Relaxed structures from a DFT study of P on Ge's site at the perfect screw dislocation in Ge (Fd-3m)

They can include metastable forms and reference structures, such as a clean host or a free molecule. Learned potentials proposed many of the starting structures, and made any amorphous part.

The defect in the dipole's cell (Ge575P, net moment 1 μB), relaxed in r2SCAN:
576
Lattice="21.2816 -19.7002 2.0054 20.7081 19.7002 -2.014 0 0 16.0607" pbc="T T T"
Ge 30.174 10.248 -1.003
Ge 27.841 9.472 -0.776
Ge 13.866 6.908 -0.662
Ge 13.87 9.369 -0.728
Ge 25.525 6.19 -0.564
Ge 16.189 10.207 -0.583
Ge 23.176 10.285 -0.567
Ge 25.488 13.591 -0.607
Ge 18.555 6.138 -0.489
Ge 20.869 6.983 -0.48
Ge 20.859 9.442 -0.523
Ge 16.188 12.667 -0.547
Ge 23.168 12.747 -0.513
Ge 18.503 13.508 -0.469
Ge 18.588 3.681 -0.344
Ge 18.477 15.966 -0.331
Ge 20.782 16.823 -0.309
Ge 20.712 19.278 -0.05
Ge 14.19 -0.475 0.049
Ge 16.448 0.379 -0.035
Ge 40.805 0.405 0.008
Ge 5.836 0.472 0.088
Ge 25.753 -3.662 0.409
Ge 14.116 -2.939 0.374
Ge 30.147 0.525 0.396
Ge 5.714 2.921 0.376
Ge 36.062 3.608 0.41
Ge 33.735 2.75 0.546
Ge 28.072 -2.82 0.563
Ge 8.047 3.672 0.63
Ge 11.827 -6.297 0.749
Ge 11.837 -3.877 0.669
Ge 8.046 6.152 0.732
Ge 30.468 -6.956 0.867
Ge 31.351 6.966 0.879
Ge 10.361 9.424 1.007
Ge 31.359 9.428 0.953
Ge 9.473 -6.99 1.085
Ge 10.361 6.956 1.089
Ge 32.778 -6.144 1.22
Ge 29 6.263 1.208
Ge 12.696 10.202 1.231
Ge 32.781 -3.657 1.332
Ge 28.991 3.838 1.285
Ge 26.677 10.29 1.281
Ge 26.675 12.758 1.346
Ge 7.064 -2.775 1.441
Ge 12.753 2.799 1.404
Ge 15.052 6.106 1.394
Ge 17.363 9.401 1.441
Ge 24.351 9.471 1.422
Ge 15.072 3.645 1.548
Ge 22.042 6.168 1.535
Ge 17.372 6.942 1.491
Ge 24.358 7.01 1.453
Ge 19.681 10.243 1.484
Ge 19.67 12.701 1.531
Ge 15.016 13.481 1.452
Ge 21.983 13.546 1.52
Ge 4.749 -3.641 1.565
Ge 35.12 -2.936 1.606
Ge 26.709 2.917 1.586
Ge 10.754 -0.568 1.675
Ge 19.761 2.857 1.699
Ge 22.068 3.708 1.672
Ge 21.95 16.003 1.667
Ge 35.011 -0.493 1.941
Ge 26.665 0.453 1.902
Ge 17.541 -0.453 2.034
Ge 24.398 -0.397 1.985
Ge 2.287 0.439 1.992
Ge 12.971 0.37 1.964
Ge 19.843 0.403 1.977
Ge 37.32 0.376 2.006
Ge 6.972 -0.341 2.118
Ge 20.037 -16.84 2.279
Ge 22.344 -15.984 2.3
Ge 22.238 -3.698 2.302
Ge 17.596 -2.91 2.277
Ge 24.545 -2.843 2.346
Ge 22.32 -13.526 2.435
Ge 19.956 -7.002 2.44
Ge 22.271 -6.157 2.449
Ge 15.288 -3.756 2.384
Ge 37.258 2.824 2.365
Ge 4.542 3.74 2.39
Ge 17.651 -12.773 2.481
Ge 24.635 -12.684 2.512
Ge 17.645 -10.309 2.53
Ge 24.635 -10.223 2.545
Ge 19.964 -9.464 2.485
Ge 15.301 -6.213 2.524
Ge 15.328 -13.618 2.574
Ge 26.957 -6.92 2.621
Ge 10.625 -2.893 2.616
Ge 12.985 -9.499 2.738
Ge 26.952 -9.378 2.685
Ge 12.989 -7.048 2.743
Ge 29.314 -3.651 2.696
Ge 32.537 3.643 2.679
Ge 29.296 -6.124 2.814
Ge 9.2 3.007 2.764
Ge 32.543 6.112 2.81
Ge 9.102 0.597 3.05
Ge 30.09 0.6 3.014
Ge 30.175 10.265 3.018
Ge 33.981 -7.042 3.229
Ge 8.3 -6.131 3.164
Ge 30.187 3.015 3.228
Ge 11.549 6.115 3.168
Ge 8.315 -3.655 3.285
Ge 11.552 3.643 3.314
Ge 27.843 7.021 3.275
Ge 13.867 9.394 3.29
Ge 27.844 9.48 3.266
Ge 31.624 -2.883 3.364
Ge 13.874 6.93 3.358
Ge 16.192 10.211 3.434
Ge 23.173 10.277 3.446
Ge 25.484 13.577 3.396
Ge 18.547 6.131 3.523
Ge 25.523 6.2 3.458
Ge 20.863 6.976 3.531
Ge 20.855 9.435 3.49
Ge 16.185 12.669 3.47
Ge 23.165 12.737 3.499
Ge 18.499 13.513 3.548
Ge 36.289 -3.764 3.604
Ge 3.545 -2.837 3.634
Ge 16.263 2.82 3.617
Ge 25.538 3.742 3.586
Ge 38.594 -2.913 3.703
Ge 23.234 2.894 3.703
Ge 18.576 3.671 3.667
Ge 18.475 15.973 3.69
Ge 20.779 16.825 3.713
Ge 27.955 -0.345 3.887
Ge 38.543 -0.456 3.956
Ge 3.376 -0.393 3.989
Ge 21.007 -0.421 4.013
Ge 16.31 0.373 3.988
Ge 23.29 0.439 3.976
Ge 33.97 0.373 4.049
Ge 40.841 0.401 4.002
Ge 20.697 19.279 3.999
Ge 13.991 -0.489 4.099
Ge 5.635 0.458 4.069
Ge 23.519 -16.808 4.28
Ge 18.863 -16.027 4.324
Ge 18.764 -3.732 4.302
Ge 21.07 -2.877 4.276
Ge 31.76 -0.572 4.337
Ge 18.79 -6.19 4.44
Ge 25.742 -3.643 4.421
Ge 14.114 -2.938 4.389
Ge 5.711 2.921 4.393
Ge 36.069 3.646 4.437
Ge 18.833 -13.567 4.466
Ge 25.807 -13.503 4.522
Ge 21.15 -12.721 4.454
Ge 21.141 -10.26 4.496
Ge 23.46 -9.418 4.537
Ge 16.476 -7.03 4.519
Ge 23.453 -6.955 4.483
Ge 28.058 -2.781 4.542
Ge 14.164 -12.789 4.63
Ge 16.479 -9.491 4.554
Ge 25.772 -6.11 4.58
Ge 11.78 -3.688 4.645
Ge 33.751 2.803 4.584
Ge 28.128 -12.688 4.695
Ge 14.164 -10.333 4.695
Ge 28.129 -10.23 4.709
Ge 7.99 3.858 4.686
Ge 11.782 -6.168 4.75
Ge 8 6.278 4.764
Ge 30.467 -6.988 4.89
Ge 31.354 6.954 4.887
Ge 30.458 -9.449 4.963
Ge 10.365 9.425 5.025
Ge 31.356 9.42 4.963
Ge 9.467 -6.968 5.111
Ge 10.356 6.965 5.098
Ge 32.822 -6.299 5.226
Ge 29.032 6.171 5.239
Ge 32.834 -3.879 5.301
Ge 29.027 3.703 5.338
Ge 12.698 10.197 5.274
Ge 26.66 10.313 5.297
Ge 7.074 -2.817 5.423
Ge 15.049 6.096 5.412
Ge 24.344 9.472 5.439
Ge 26.658 12.769 5.367
Ge 12.764 2.761 5.452
Ge 22.034 6.172 5.549
Ge 17.371 6.935 5.509
Ge 24.348 7.013 5.471
Ge 17.364 9.397 5.457
Ge 19.683 10.241 5.499
Ge 19.674 12.702 5.544
Ge 15.017 13.48 5.473
Ge 21.991 13.548 5.534
Ge 4.755 -3.662 5.567
Ge 35.112 -2.942 5.609
Ge 26.704 2.923 5.601
Ge 15.08 3.627 5.57
Ge 9.07 0.551 5.692
Ge 19.753 2.859 5.711
Ge 22.058 3.714 5.685
Ge 21.961 16.009 5.68
Ge 26.8 0.472 5.892
Ge 17.538 -0.456 5.999
Ge 35.185 -0.481 5.956
Ge 6.854 -0.388 5.984
Ge 24.491 -0.388 5.999
Ge 19.821 0.403 5.964
Ge 37.442 0.374 6.023
Ge 12.855 0.326 6.129
Ge 2.288 0.435 6.063
Ge 20.046 -16.845 6.291
Ge 22.351 -15.995 6.312
Ge 22.245 -3.69 6.321
Ge 17.588 -2.91 6.284
Ge 22.326 -13.535 6.449
Ge 15.284 -3.76 6.402
Ge 24.554 -2.835 6.37
Ge 37.277 2.819 6.37
Ge 4.539 3.739 6.403
Ge 17.659 -12.755 6.499
Ge 24.641 -12.693 6.527
Ge 17.651 -10.295 6.548
Ge 19.969 -9.454 6.504
Ge 19.96 -6.995 6.459
Ge 15.302 -6.218 6.531
Ge 22.275 -6.149 6.467
Ge 15.34 -13.594 6.601
Ge 24.632 -10.234 6.559
Ge 26.948 -6.954 6.627
Ge 9.201 2.875 6.633
Ge 12.979 -9.496 6.721
Ge 26.957 -9.419 6.693
Ge 12.98 -7.036 6.707
Ge 29.267 -3.669 6.672
Ge 32.506 3.641 6.713
Ge 29.272 -6.139 6.819
Ge 10.628 -3.021 6.779
Ge 32.525 6.114 6.831
Ge 31.714 -0.621 6.948
Ge 30.173 10.253 7.029
Ge 10.726 -0.611 7.064
Ge 8.279 -6.127 7.19
Ge 31.619 -3.034 7.217
Ge 11.529 6.11 7.178
Ge 33.985 -7.053 7.288
Ge 8.277 -3.657 7.334
Ge 30.185 2.897 7.344
Ge 11.512 3.636 7.299
Ge 27.831 7.037 7.251
Ge 13.869 9.37 7.311
Ge 27.837 9.485 7.258
Ge 13.866 6.91 7.374
Ge 16.19 10.205 7.449
Ge 25.489 13.588 7.426
Ge 18.556 6.138 7.543
Ge 25.52 6.198 7.467
Ge 20.859 9.442 7.509
Ge 23.177 10.285 7.465
Ge 16.187 12.665 7.485
Ge 23.168 12.746 7.519
Ge 36.282 -3.762 7.61
Ge 3.567 -2.842 7.642
Ge 16.283 2.827 7.644
Ge 25.532 3.742 7.605
Ge 20.871 6.982 7.552
Ge 18.502 13.508 7.562
Ge 38.585 -2.913 7.725
Ge 23.226 2.894 7.711
Ge 18.589 3.68 7.688
Ge 18.476 15.966 7.701
Ge 20.781 16.822 7.724
Ge 33.838 0.315 7.902
Ge 38.529 -0.461 8.018
Ge 3.517 -0.393 8.015
Ge 20.974 -0.421 8.009
Ge 27.827 -0.393 8.007
Ge 16.452 0.381 7.998
Ge 23.271 0.437 7.954
Ge 40.81 0.403 8.043
Ge 20.707 19.277 7.988
Ge 14.193 -0.473 8.081
Ge 5.836 0.472 8.121
Ge 30.034 0.576 8.24
Ge 23.513 -16.807 8.307
Ge 18.872 -16.022 8.335
Ge 18.757 -3.726 8.315
Ge 21.062 -2.875 8.289
Ge 25.746 -3.665 8.435
Ge 14.117 -2.938 8.405
Ge 5.713 2.921 8.408
Ge 36.067 3.622 8.435
Ge 18.84 -13.565 8.477
Ge 25.808 -13.503 8.547
Ge 21.154 -12.721 8.465
Ge 21.143 -10.263 8.509
Ge 16.467 -7.03 8.537
Ge 23.45 -6.962 8.499
Ge 18.782 -6.186 8.455
Ge 14.149 -12.774 8.648
Ge 16.474 -9.489 8.571
Ge 23.46 -9.421 8.551
Ge 25.769 -6.127 8.591
Ge 28.062 -2.819 8.576
Ge 33.752 2.754 8.56
Ge 14.147 -10.306 8.709
Ge 11.838 -3.875 8.7
Ge 8.047 3.672 8.662
Ge 28.122 -12.667 8.763
Ge 28.124 -10.215 8.754
Ge 11.828 -6.295 8.779
Ge 8.046 6.152 8.764
Ge 30.461 -6.979 8.897
Ge 31.351 6.969 8.91
Ge 30.461 -9.444 8.979
Ge 10.36 9.424 9.041
Ge 31.36 9.431 8.984
Ge 9.474 -6.987 9.116
Ge 10.36 6.956 9.122
Ge 32.785 -6.204 9.239
Ge 28.997 6.278 9.24
Ge 32.789 -3.743 9.315
Ge 28.988 3.859 9.312
Ge 12.693 10.208 9.274
Ge 26.678 10.288 9.32
Ge 12.754 2.8 9.436
Ge 15.051 6.109 9.429
Ge 26.676 12.757 9.382
Ge 7.065 -2.776 9.472
Ge 17.372 6.943 9.523
Ge 24.359 7.012 9.489
Ge 17.363 9.402 9.474
Ge 24.351 9.471 9.455
Ge 19.681 10.243 9.516
Ge 15.013 13.483 9.48
Ge 4.75 -3.643 9.597
Ge 35.102 -2.945 9.619
Ge 26.708 2.922 9.609
Ge 15.072 3.647 9.581
Ge 22.043 6.168 9.569
Ge 19.669 12.702 9.563
Ge 21.983 13.546 9.552
Ge 10.755 -0.567 9.706
Ge 19.763 2.857 9.733
Ge 22.07 3.708 9.708
Ge 21.949 16.003 9.699
Ge 34.969 -0.497 9.933
Ge 26.628 0.46 9.931
Ge 24.373 -0.396 10.018
Ge 2.284 0.438 10.027
Ge 12.973 0.371 9.995
Ge 19.845 0.404 10.016
Ge 37.291 0.369 10.027
Ge 17.543 -0.452 10.069
Ge 6.974 -0.341 10.15
Ge 20.038 -16.841 10.311
Ge 22.343 -15.985 10.332
Ge 22.238 -3.698 10.333
Ge 17.597 -2.91 10.31
Ge 15.289 -3.755 10.415
Ge 24.543 -2.841 10.374
Ge 37.249 2.819 10.392
Ge 4.543 3.742 10.422
Ge 22.319 -13.527 10.467
Ge 17.655 -12.766 10.51
Ge 24.634 -12.686 10.543
Ge 19.966 -9.461 10.516
Ge 19.956 -7.001 10.471
Ge 22.271 -6.156 10.48
Ge 15.334 -13.609 10.602
Ge 17.648 -10.305 10.561
Ge 24.632 -10.226 10.575
Ge 26.953 -6.927 10.647
Ge 15.302 -6.212 10.555
Ge 10.626 -2.893 10.647
Ge 26.949 -9.383 10.714
Ge 29.308 -3.663 10.702
Ge 32.542 3.636 10.691
Ge 12.986 -9.497 10.768
Ge 12.99 -7.047 10.774
Ge 29.287 -6.131 10.837
Ge 30.103 0.582 10.845
Ge 9.2 3.008 10.795
Ge 32.545 6.105 10.835
Ge 9.103 0.597 11.081
Ge 30.177 10.262 11.05
Ge 8.3 -6.131 11.196
Ge 30.196 2.98 11.222
Ge 11.549 6.116 11.2
Ge 33.973 -7.033 11.277
Ge 8.316 -3.656 11.316
Ge 31.625 -2.911 11.299
Ge 11.553 3.645 11.346
Ge 27.851 7.009 11.319
Ge 13.864 9.403 11.329
Ge 27.848 9.472 11.306
Ge 13.873 6.936 11.394
Ge 25.484 13.577 11.429
Ge 25.527 6.197 11.492
Ge 20.855 9.435 11.521
Ge 16.19 10.216 11.465
Ge 23.173 10.277 11.478
Ge 16.181 12.675 11.5
Ge 23.165 12.737 11.53
Ge 36.281 -3.76 11.622
Ge 16.264 2.819 11.648
Ge 25.549 3.739 11.619
Ge 18.547 6.131 11.555
Ge 20.864 6.976 11.564
Ge 18.496 13.516 11.578
Ge 38.585 -2.911 11.731
Ge 3.545 -2.838 11.666
Ge 23.243 2.892 11.737
Ge 18.577 3.671 11.699
Ge 18.469 15.976 11.719
Ge 20.775 16.827 11.742
Ge 27.992 -0.328 11.863
Ge 38.511 -0.454 11.987
Ge 3.378 -0.394 12.021
Ge 16.31 0.372 12.021
Ge 23.301 0.438 12.023
Ge 40.819 0.401 12.035
Ge 20.691 19.281 12.025
Ge 13.991 -0.49 12.131
Ge 21.014 -0.42 12.055
Ge 33.913 0.351 12.064
Ge 5.636 0.459 12.1
Ge 31.692 -0.622 12.2
Ge 23.519 -16.808 12.312
Ge 18.767 -3.731 12.334
Ge 21.074 -2.876 12.309
Ge 18.856 -16.03 12.353
Ge 25.755 -3.634 12.445
Ge 14.114 -2.939 12.42
Ge 5.712 2.923 12.424
Ge 18.831 -13.569 12.496
Ge 21.149 -12.721 12.485
Ge 21.142 -10.259 12.527
Ge 23.458 -6.951 12.514
Ge 18.791 -6.19 12.472
Ge 28.072 -2.758 12.548
Ge 36.056 3.636 12.463
Ge 25.808 -13.5 12.553
Ge 16.48 -9.49 12.585
Ge 23.462 -9.414 12.567
Ge 16.477 -7.03 12.55
Ge 25.779 -6.102 12.608
Ge 33.735 2.786 12.604
Ge 14.164 -12.789 12.658
Ge 28.129 -12.682 12.727
Ge 14.165 -10.333 12.725
Ge 28.131 -10.223 12.739
Ge 11.781 -3.689 12.677
Ge 7.991 3.861 12.717
Ge 11.782 -6.169 12.781
Ge 8.002 6.282 12.794
Ge 30.468 -6.973 12.918
Ge 31.359 6.943 12.914
Ge 30.46 -9.437 12.995
Ge 31.357 9.412 12.993
Ge 9.468 -6.97 13.143
Ge 10.357 6.972 13.129
Ge 10.365 9.434 13.055
Ge 32.808 -6.245 13.269
Ge 32.807 -3.806 13.319
Ge 29.051 6.126 13.273
Ge 12.691 10.223 13.308
Ge 26.661 10.311 13.33
Ge 29.061 3.636 13.372
Ge 15.05 6.093 13.441
Ge 26.659 12.768 13.399
Ge 7.074 -2.817 13.453
Ge 12.764 2.761 13.482
Ge 17.37 6.937 13.538
Ge 24.35 7.009 13.503
Ge 17.363 9.399 13.486
Ge 24.346 9.469 13.47
Ge 19.683 10.242 13.529
Ge 15.015 13.488 13.505
Ge 4.756 -3.662 13.598
Ge 35.107 -2.944 13.633
Ge 26.721 2.913 13.632
Ge 15.08 3.625 13.599
Ge 22.036 6.17 13.581
Ge 19.674 12.703 13.573
Ge 21.99 13.55 13.563
Ge 9.071 0.551 13.722
Ge 19.756 2.858 13.742
Ge 22.063 3.712 13.717
Ge 21.96 16.01 13.708
Ge 26.873 0.465 13.918
Ge 17.539 -0.457 14.032
Ge 35.128 -0.489 13.981
Ge 6.855 -0.388 14.013
Ge 24.541 -0.388 14.035
Ge 19.823 0.403 14
Ge 2.284 0.437 14.091
Ge 37.398 0.37 14.06
Ge 12.853 0.325 14.159
Ge 20.041 -16.844 14.321
Ge 22.349 -15.992 14.342
Ge 17.589 -2.912 14.314
Ge 15.284 -3.762 14.433
Ge 22.254 -3.688 14.351
Ge 24.568 -2.835 14.399
Ge 37.266 2.816 14.399
Ge 4.54 3.742 14.433
Ge 22.328 -13.531 14.48
Ge 17.654 -12.759 14.528
Ge 19.968 -9.454 14.534
Ge 19.962 -6.994 14.49
Ge 22.279 -6.148 14.497
Ge 15.335 -13.601 14.629
Ge 24.645 -12.684 14.557
Ge 17.65 -10.298 14.578
Ge 24.641 -10.222 14.59
Ge 15.301 -6.22 14.562
Ge 26.969 -9.398 14.723
Ge 12.979 -7.039 14.738
Ge 26.967 -6.924 14.657
Ge 29.285 -3.602 14.698
Ge 9.201 2.875 14.662
Ge 32.514 3.63 14.741
Ge 12.979 -9.5 14.752
Ge 29.298 -6.091 14.848
Ge 10.627 -3.021 14.81
Ge 32.526 6.107 14.863
Ge 10.725 -0.612 15.094
P 31.761 -0.535 15.133
Ge 8.279 -6.128 15.221
Ge 11.529 6.111 15.206
Ge 33.972 -7.016 15.326
Ge 31.637 -2.901 15.275
Ge 11.512 3.637 15.328
Ge 27.84 7.018 15.275
Ge 8.277 -3.658 15.364
Ge 30.223 2.837 15.414
Ge 36.276 -3.755 15.641
Ge 25.541 3.733 15.634
Ge 3.565 -2.84 15.67
Ge 16.282 2.825 15.672
Ge 23.233 2.891 15.741
Ge 38.582 -2.91 15.756
Ge 38.522 -0.457 16.042
Ge 3.517 -0.392 16.042
Ge 20.99 -0.421 16.038
Ge 33.833 0.293 15.989
Ge 23.294 0.434 15.981
Ge 27.916 -0.394 16.059
Ge 23.514 -16.804 16.336
Ge 18.759 -3.726 16.345
Ge 21.066 -2.875 16.318
Ge 18.865 -16.025 16.365
Ge 18.836 -13.567 16.507
Ge 21.151 -12.722 16.495
Ge 21.144 -10.263 16.539
Ge 23.455 -6.96 16.529
Ge 18.783 -6.186 16.485
Ge 25.811 -13.498 16.577
Ge 16.473 -9.491 16.602
Ge 23.462 -9.419 16.581
Ge 16.467 -7.031 16.567
Ge 25.776 -6.122 16.624
Ge 14.149 -12.779 16.678
Ge 14.147 -10.31 16.739
Ge 28.124 -12.66 16.792
Ge 28.129 -10.204 16.784
Ge 30.465 -9.427 17.009
